Relaxed structures: amorphous Si69Ca31 oxynitride with 66% N

A learned potential made each cell by melting and quenching, and DFT then relaxed it at 0 K.

A cell of the glass, with its volume free (Ca14N38O19Si31), relaxed in r2SCAN+rVV10:
102
Lattice="10.7159 0 0 0 10.7159 0 0 0 10.7159" pbc="T T T"
N 8.728 3.085 0.057
O 3.646 2.383 0.472
Si 5.261 7.342 0.522
Si 0.833 9.971 0.545
N 6.167 4.174 0.603
Ca 9.07 0.826 0.653
Ca 2.644 4.967 0.937
N 3.919 8.39 0.923
N 6.06 1.575 1.057
N 0.538 3.904 1.064
Si 7.811 3.968 1.127
Si 5.127 2.923 1.31
N 1.146 8.545 1.421
N 6.615 9.747 1.433
O 0.243 0.303 1.683
N 8.902 5.238 1.742
N 6.301 6.866 1.791
Ca 1.647 1.879 1.979
Si 6.486 0.523 2.235
Si 2.66 8.239 2.162
Si 10.324 4.312 2.413
Si 6.768 8.428 2.537
O 7.498 3.29 2.586
O 4.34 3.472 2.638
Si 7.873 6.313 2.618
N 2.79 6.608 2.682
N 8.387 7.919 2.835
N 8.041 0.717 3.038
Ca 10.232 9.21 3.237
O 0.416 5.3 3.447
N 10.048 2.859 3.528
N 3.038 9.426 3.48
Si 8.386 2.362 3.561
Ca 4.904 5.975 3.634
N 5.578 0.462 3.722
N 5.762 8.466 3.919
O 7.402 5.627 4.007
Si 1.803 6.138 3.956
Si 4.648 9.699 4.118
N 1.727 1.107 4.345
Si 7.116 0.635 4.623
Ca 4.012 2.211 4.602
O 1.009 7.452 4.57
O 9.964 0.242 4.95
Si 0.191 1.661 4.896
Si 2.362 10.308 4.88
N 7.544 2.253 5.042
N 2.554 5.134 5.059
Ca 7.567 7.459 5.421
O 3.924 10.649 5.434
Ca 10.601 4.528 5.718
N 9.626 8.431 5.653
O 5.522 5.901 5.758
Ca 6.989 4.293 5.946
N 7.483 10.261 5.859
Si 0.476 8.083 6.011
Si 9.141 9.951 6.036
N 3.951 8.211 6.3
N 1.578 9.488 6.261
N 10.697 2.385 6.353
O 3.691 3.349 6.613
Si 2.895 4.833 6.654
O 8.73 5.573 6.789
Si 4.858 6.917 6.799
Ca 8.602 1.723 7.051
Si 2.562 8.334 7.242
O 5.557 1.589 7.3
Ca 5.453 10.031 7.299
N 1.072 7.211 7.363
O 1.48 4.575 7.485
O 6.243 7.64 7.487
O 9.585 10.397 7.605
N 3.765 5.921 7.706
Si 4.453 2.606 7.886
Ca 0.96 1.037 8.035
O 7.964 3.498 8.023
Si 8.537 4.992 8.322
Si 0.849 5.765 8.457
O 3.237 1.677 8.629
Si 7.139 7.42 8.919
N 8.692 7.996 8.866
N 3.136 8.349 8.925
N 5.098 3.632 8.961
Si 9.042 9.623 9.065
N 10.091 5.041 9.154
N 7.155 5.715 9.173
Si 3.282 6.594 9.231
Ca 6.85 2.168 9.533
N 7.652 10.599 9.529
O 0.246 2.268 9.637
Si 5.73 4.892 9.805
N 1.794 6.059 9.808
N 4.789 10.557 9.924
N 6.129 8.232 10.042
Si 3.565 1.082 10.146
N 10.329 9.783 10.136
Si 10.317 3.571 10.32
N 4.539 6.069 10.321
Si 3.527 9.345 10.261
Si 6.374 9.888 10.429
N 2.358 10.634 10.603
Ca 10.26 7.255 10.711

A cell of the glass, with its volume free (Ca13N36O19Si30), relaxed in r2SCAN+rVV10:
98
Lattice="10.8365 0 0 0 10.8365 0 0 0 10.8365" pbc="T T T"
O 9.023 2.429 0.24
N 4.911 10.121 0.366
O 6.991 0.899 0.538
Si 5.358 1.016 0.475
O 9.026 8.189 0.517
Si 6.522 4.998 0.636
O 7.967 5.768 0.648
N 9.27 10.715 0.667
Ca 10.558 3.907 0.884
Si 2.143 8.622 0.883
N 5.008 5.826 0.975
Si 10.174 9.386 1.027
N 10.617 6.251 1.066
Si 8.507 1.256 1.234
N 6.446 3.465 1.304
Si 9.034 6.745 1.422
Ca 3.785 3.75 1.474
O 2.593 9.931 1.757
N 4.443 1.178 1.943
O 2.25 7.359 1.895
Si 4.212 10.246 1.952
Si 1.067 6.222 2.148
N 1.778 4.708 2.161
O 10.682 9.392 2.556
Si 7.062 3.087 2.844
N 8.28 1.751 2.855
N 8.532 7.054 2.944
N 0.128 2.59 3.026
Ca 4.531 6.957 3.086
N 4.779 9.381 3.283
Si 1.466 3.623 3.411
Si 4.409 1.905 3.501
N 8.347 4.154 3.478
O 0.623 6.761 3.642
Si 9.426 2.774 3.748
Ca 0.984 0.233 3.849
N 2.972 2.862 3.792
N 5.781 2.752 3.892
Si 8.387 5.794 4.04
Ca 9.705 8.415 4.308
O 6.819 6.093 4.546
N 3.751 0.737 4.636
Si 4.462 10.049 4.807
N 1.065 4.393 4.914
Si 0.387 5.958 5.042
N 9.559 6.028 5.301
O 4.41 6.059 5.33
Si 2.852 2.019 5.404
N 9.598 2.771 5.548
N 1.285 1.65 5.762
Si 5.911 6.27 5.873
N 3.521 8.975 5.934
N 0.548 9.34 5.871
Si 0.478 3.115 5.998
O 1.46 6.821 6.044
N 5.753 10.305 6.024
Ca 5.787 3.12 6.121
N 8.939 0.022 6.349
Si 1.873 8.432 6.443
O 3.621 2.867 6.591
Ca 2.846 5.112 6.705
N 6.116 7.796 6.693
Si 7.186 0.068 6.788
Si 8.94 1.756 6.811
O 9.013 8.294 6.946
Si 4.948 9.082 6.942
Si 10.107 9.702 6.959
N 7.223 1.71 7.134
Ca 8.869 4.786 7.075
N 6.493 5.193 7.065
N 0.848 3.959 7.426
Si 7.518 8.242 7.579
O 7.258 9.788 8.129
N 2.026 8.212 8.238
N 9.524 2.432 8.251
Si 6.197 5.989 8.526
N 4.592 9.302 8.597
N 10.574 9.86 8.555
Si 10.719 3.586 8.737
N 4.49 6.514 8.833
O 7.416 7.181 8.849
Ca 2.765 2.436 8.857
Si 3.581 7.968 9.026
O 9.905 4.945 9.184
Si 1.271 9.567 9.173
N 2.381 10.834 9.445
Ca 7.272 2.609 9.53
Ca 10.412 7.067 9.616
N 4.829 1.393 9.734
Si 4.066 10.643 9.652
N 6.17 4.814 9.753
Ca 10.494 0.993 9.872
O 0.772 2.943 9.955
O 3.369 4.295 10.11
Si 4.512 5.409 10.204
O 3.213 8.1 10.598
Ca 7.261 9.513 10.582
N 0.737 8.977 10.835

A cell of the glass, with its volume free (Ca14N38O19Si31), relaxed in r2SCAN+rVV10:
102
Lattice="10.93 0 0 0 10.93 0 0 0 10.93" pbc="T T T"
O 4.722 3.597 0.128
N 9.105 7.904 0.139
N 1.24 8.237 0.311
Si 8.085 9.436 0.436
N 0.291 0.833 0.6
Si 7.628 3.441 0.723
N 8.695 4.845 0.795
Si 8.153 6.536 0.829
O 6.588 9.193 0.849
Ca 3.122 1 0.961
N 8.722 2.099 1.038
N 3.226 9.579 1.178
Ca 5.21 7.568 1.313
Si 10.407 2.074 1.577
O 9.025 10.141 1.579
Si 4.836 3.83 1.714
N 0.165 3.564 1.809
Si 10.545 10.672 1.767
O 6.506 3.533 1.9
Si 1.852 8.857 1.865
O 4.532 5.366 2.127
Ca 1.743 5.531 2.053
Si 9.812 4.634 2.186
O 7.431 6.784 2.246
N 3.997 2.588 2.458
O 10.36 6.087 2.556
N 0.678 9.741 2.682
N 10.33 0.985 3.025
O 2.372 7.675 2.96
Ca 7.832 1.564 3.223
O 8.898 3.887 3.382
O 4.981 8.107 3.586
Ca 5.967 5.848 4.034
Si 4.352 2.457 4.119
Ca 1.092 2.633 4.054
Si 10.892 10.506 4.13
N 1.678 4.971 4.25
Si 3.484 7.974 4.166
Ca 9.176 7.207 4.277
N 5.775 1.624 4.627
N 9.724 9.447 4.637
N 3.065 1.535 4.781
O 3.138 9.485 4.806
N 4.424 4.009 4.944
Ca 5.603 9.902 4.887
Si 8.936 3.968 5.087
O 3.645 6.634 5.12
O 7.603 0.123 5.23
Si 3.105 5.021 5.165
N 0.866 0.118 5.419
Si 2.547 0.108 5.445
O 8.263 2.463 5.414
N 7.989 5.35 5.423
N 10.531 3.769 5.623
Si 0.674 5.118 5.667
N 7.44 8.481 5.753
Si 8.547 9.778 5.783
Si 6.929 1.542 5.859
N 10.904 6.582 6.252
N 2.219 4.738 6.684
Ca 4.182 2.332 6.81
Ca 0.491 8.955 6.857
Ca 10.332 1.619 7.008
Si 7.711 5.425 7.103
N 3.169 10.896 7.056
Si 6.607 8.231 7.181
N 9.242 10.352 7.227
N 5.18 9.084 7.288
O 2.603 8.038 7.368
N 6.435 1.503 7.486
Si 3.562 9.28 7.641
N 6.436 6.543 7.707
N 7.784 3.907 7.754
Si 10.512 6.311 7.894
N 8.852 6.215 8.24
Si 1.758 4.506 8.273
Si 6.681 2.928 8.427
Ca 4.079 6.365 8.372
O 5.183 3.677 8.506
N 0.237 4.921 8.579
N 7.574 8.672 8.649
Si 2.725 0.491 8.706
N 1.16 0.987 8.662
Si 8.803 9.93 8.773
O 0.061 7.578 8.865
Si 7.576 7.014 9.03
Ca 5.728 10.632 9.141
N 9.678 1.698 9.338
N 3.2 9.84 9.299
Ca 9.364 4.062 9.425
N 3.828 1.551 9.482
N 2.83 4.335 9.458
Si 4.046 3.232 9.655
N 10.335 9.882 9.703
Si 10.923 0.628 9.781
N 7.173 2.672 10.127
N 7.914 10.728 10.124
Si 8.378 1.431 10.346
O 3.848 7.472 10.334
Si 10.697 8.319 10.317
O 7.019 6.474 10.491
Si 2.921 8.77 10.61

A cell of the glass, with its volume free (Ca13N36O19Si30), relaxed in r2SCAN+rVV10:
98
Lattice="10.6859 0 0 0 10.6859 0 0 0 10.6859" pbc="T T T"
Si 9.513 1.06 0.14
N 4.086 7.262 0.208
N 1.47 3.026 0.281
N 10.389 7.518 0.294
O 10.444 4.947 0.426
Si 0.779 6.254 0.383
Si 3.133 2.844 0.592
O 8.307 0.269 0.841
N 4.223 4.086 0.794
Si 5.867 4.395 0.982
O 9.661 2.456 1.058
N 2.315 9.207 1.072
Si 0.171 3.549 1.243
Si 0.981 10.206 1.359
Si 3.07 7.712 1.458
N 7.85 8.099 1.471
O 1.833 6.54 1.641
Ca 4.082 10.598 1.644
Si 9.557 7.904 1.734
N 6.304 3.012 1.89
N 6.277 5.789 1.927
N 3.381 2.105 2.174
N 10.384 9.348 2.271
Si 7.435 6.918 2.633
Si 4.752 3.098 2.666
N 1.234 0.535 2.794
N 0.504 4.009 2.771
Ca 7.8 10.184 2.783
N 3.921 7.519 3.037
N 9.127 6.658 3.123
Si 5.105 6.161 3.154
N 5.479 10.102 3.481
Si 2.444 1.54 3.551
N 4.364 4.648 3.574
Si 0.532 9.916 3.649
Ca 2.137 5.728 3.658
Ca 7.407 3.162 3.933
N 6.281 7.267 3.958
Si 5.059 8.559 4.107
N 4.999 2.373 4.23
O 8.197 1.103 4.261
Si 0.551 3.603 4.341
O 1.17 8.547 4.47
N 3.14 0.445 4.629
Si 4.836 0.652 4.562
N 2.172 2.996 4.652
Si 9.398 6.051 4.778
O 10.281 2.474 4.988
Si 3.824 3.69 5.049
N 10.313 10.341 5.011
O 0.233 5.127 5.091
Si 9.438 1.099 5.249
N 8.158 5.051 5.304
Si 0.017 8.813 5.686
N 9.574 7.488 5.765
N 4.668 8.591 5.781
N 3.379 5.264 5.981
N 5.546 0.5 6.138
O 7.043 2.737 6.278
Ca 2.707 7.571 6.305
Ca 2.378 1.364 6.67
N 4.295 3.042 6.69
Si 7.797 4.175 6.722
Ca 6.828 7.342 6.699
O 9.219 1.129 6.856
Si 5.694 2.028 6.94
Si 4.954 9.781 6.958
Si 4.456 4.706 7.188
N 0.557 8.745 7.26
N 6.296 4.928 7.361
Si 9.877 7.696 7.53
N 9.118 3.8 7.728
Ca 0.707 4.623 7.75
O 6.003 9.167 8.015
O 3.743 10.481 8.008
Si 9.657 2.233 8.094
O 8.568 8.411 8.115
Ca 7.788 10.529 8.081
N 0.73 2.173 8.292
O 10.23 6.351 8.295
O 3.064 7.674 8.409
N 5.771 1.63 8.57
N 4.305 5.299 8.809
Si 6.011 5.346 8.986
Si 4.497 0.745 9.237
O 6.738 6.744 9.209
N 8.875 1.462 9.351
Ca 1.481 8.948 9.371
Si 3.385 6.559 9.538
Si 1.397 1.752 9.81
O 1.82 5.968 9.828
Ca 8.756 6.099 9.941
N 3.148 1.568 9.961
O 6.68 4.405 10.199
Ca 6.108 8.485 10.35
O 5.241 10.629 10.468
N 0.475 0.394 10.63
Ca 6.901 1.908 10.571

A cell of the glass, with its volume free (Ca15N38O20Si31), relaxed in r2SCAN+rVV10:
104
Lattice="11.0287 0 0 0 11.0287 0 0 0 11.0287" pbc="T T T"
N 8.065 5.5 0.117
Si 6.036 0.541 0.186
N 10.49 2.916 0.245
N 3.647 8.786 0.226
N 0.474 8.794 0.276
N 4.374 0.766 0.403
Si 3.485 2.192 0.516
N 8.673 8.116 0.643
N 6.334 9.787 0.607
O 1.891 4.754 0.84
Ca 5.677 4.931 0.806
N 7.223 1.437 1.147
Si 5.056 8.709 1.108
Si 8.652 6.53 1.305
Ca 2.013 7.09 1.31
Si 10.229 8.449 1.328
O 5.711 7.184 1.386
N 10.432 6.582 1.715
Ca 2.543 10.452 1.956
N 3.386 2.785 2.175
Si 2.703 4.394 2.275
Si 6.686 2.348 2.455
N 3.817 5.694 2.52
Ca 10.791 2.733 2.565
N 9.819 9.421 2.648
O 4.452 8.676 2.709
O 8.013 6.432 2.833
Ca 7.746 10.65 2.79
N 7.162 3.846 2.907
Si 4.88 6.953 2.899
N 1.336 4.577 3.24
Si 11.021 5.607 3.19
O 0.158 0.726 3.488
N 5.761 1.517 3.525
Si 4.091 1.906 3.592
O 3.316 0.476 3.693
N 9.771 4.615 3.68
Si 8.153 4.98 3.659
Si 10.879 10.176 3.73
N 1.357 9.447 3.916
O 0.442 6.907 4.169
N 5.794 6.99 4.264
O 8.437 0.868 4.683
Ca 9.282 7.636 4.831
Si 1.498 8.073 4.821
N 3.561 2.836 4.92
O 2.999 7.503 4.904
Ca 2.781 5.242 4.976
O 9.899 9.871 5.168
Ca 1.861 1.086 5.299
Ca 7.306 2.645 5.339
Ca 4.753 8.799 5.331
N 7.749 5.313 5.417
Si 6.172 6.1 5.629
Si 9.3 0.223 5.881
O 5.056 4.863 5.912
Si 4.437 3.247 6.273
O 0.926 8.109 6.375
N 10.75 0.934 6.484
N 10.157 6.172 6.621
O 5.73 2.413 6.771
O 0.904 3.264 6.786
Si 8.897 4.946 6.774
N 6.004 7.175 6.898
N 9.144 3.304 6.96
N 1.978 5.692 7.214
Si 0.7 6.724 7.238
Si 10.561 2.486 7.265
N 8.424 0.006 7.368
O 8.88 8.412 7.54
O 2.134 0.248 7.635
N 3.527 3.546 7.66
Si 1.944 4.083 7.777
N 5.85 9.876 7.84
Si 0.563 0.333 7.953
Ca 4.298 5.842 7.987
Si 9.488 6.979 8.014
Si 5.961 8.224 8.189
N 8.43 5.706 8.349
Si 9.221 9.835 8.318
Si 7.028 10.873 8.486
O 4.363 8.035 8.67
N 10.87 9.967 8.651
N 11.022 1.735 8.831
N 10.977 7.206 8.85
Ca 5.412 2.955 8.961
Ca 3.775 10.634 9.092
O 2.111 8.749 9.169
N 1.421 3.98 9.444
O 6.012 5.072 9.454
N 6.452 0.996 9.581
N 6.879 7.681 9.602
Si 0.542 8.695 9.619
Si 7.34 5.972 9.662
N 8.215 10.066 9.659
Si 3.31 7.861 9.896
N 3.057 6.26 10.149
Si 0.699 2.535 10.221
Ca 8.845 1.633 10.326
Si 2.707 4.661 10.425
Ca 10.498 5.119 10.592
N 3.985 3.585 10.703
Si 7.539 8.872 10.674
O 1.964 1.689 10.945

A cell of the glass, with its volume free (Ca14N38O19Si31), relaxed in r2SCAN+rVV10:
102
Lattice="10.8278 0 0 0 10.8278 0 0 0 10.8278" pbc="T T T"
O 2.38 1.738 0.083
N 4.594 6.248 0.13
O 1.849 7.189 0.193
Ca 8.588 7.591 0.47
O 7.411 5.433 0.558
N 9.084 9.874 0.737
O 10.022 4.331 0.811
Ca 2.48 10.329 0.803
Si 3.271 7.19 0.981
N 4.135 8.671 0.972
Si 6.464 2.529 1.112
Si 5.844 5.6 1.102
Si 8.602 4.67 1.445
O 2.255 4.315 1.49
N 5.489 3.943 1.614
N 5.694 1.108 1.656
N 7.99 3.084 1.828
Ca 6.206 9.587 1.78
Ca 1.298 2.343 1.999
Si 9.963 10.425 2.041
O 9.936 1.337 2.054
O 0.682 9.953 2.12
N 6.006 6.55 2.564
N 3.048 6.715 2.589
Si 4.536 1.3 2.809
N 8.838 5.726 2.802
N 3.059 0.586 2.861
Si 2.318 5.065 2.942
Si 8.957 2.324 3.025
Ca 1.029 7.936 3.043
Si 5.516 4.008 3.43
Si 4.491 6.575 3.502
N 9.252 10.031 3.533
N 0.87 5.652 3.606
Si 7.333 6.105 3.691
Si 10.149 5.089 3.838
O 7.89 1.502 3.927
N 4.826 2.498 3.939
N 10.069 3.311 3.914
N 3.967 4.886 3.862
N 2.016 3.182 4.119
Si 2.219 0.206 4.287
N 6.737 4.675 4.375
N 6.437 10.071 4.395
O 2.174 9.395 4.467
Si 7.978 10.762 4.462
N 0.596 0.782 4.616
Si 3.535 3.385 4.827
N 7.695 7.46 4.782
N 4.888 7.557 4.774
Si 0.602 2.591 4.922
Si 10.246 10.269 4.976
Si 6.249 8.547 5.139
O 9.764 5.835 5.295
N 10.719 8.52 5.31
O 3.074 0.767 5.587
Si 9.288 7.409 5.64
Si 1.617 8.748 5.939
N 8.917 10.801 5.926
Ca 5.376 1.367 6.035
N 4.019 3.304 6.378
Ca 1.229 5.587 6.374
Si 4.305 7.297 6.435
N 2.612 7.477 6.373
N 0.463 3.172 6.492
Ca 7.052 5.666 6.776
N 5.735 8.59 6.815
N 1.555 9.902 7.134
Si 2.657 0.311 7.162
N 4.771 5.893 7.169
N 8.779 7.348 7.232
Ca 9.222 2.127 7.321
Si 4.003 4.464 7.599
O 4.237 10.773 7.565
N 6.806 1.796 7.747
Ca 8.115 9.508 7.668
Si 1.413 3.076 7.929
O 0.477 6.756 8.145
Si 5.103 9.51 8.129
N 2.21 1.551 8.185
O 7.756 4.191 8.292
N 2.419 4.441 8.331
Si 9.812 7.211 8.547
Si 6.576 3.19 8.706
O 5.06 3.817 8.809
Ca 1.946 8.272 8.855
O 6.309 10.286 8.998
Si 7.128 0.89 9.144
N 4.252 8.478 9.078
N 8.775 0.495 9.188
O 9.779 8.784 9.192
N 0.328 2.82 9.295
Si 1.306 1.414 9.667
O 9.46 6.31 9.817
Si 9.814 10.241 10.047
Ca 0.639 5.236 10.125
N 0.577 10.798 10.128
N 6.787 2.281 10.252
Si 5.024 7.968 10.469
Ca 9.37 2.349 10.645
Ca 3.586 3.715 10.567
O 6.593 8.195 10.764
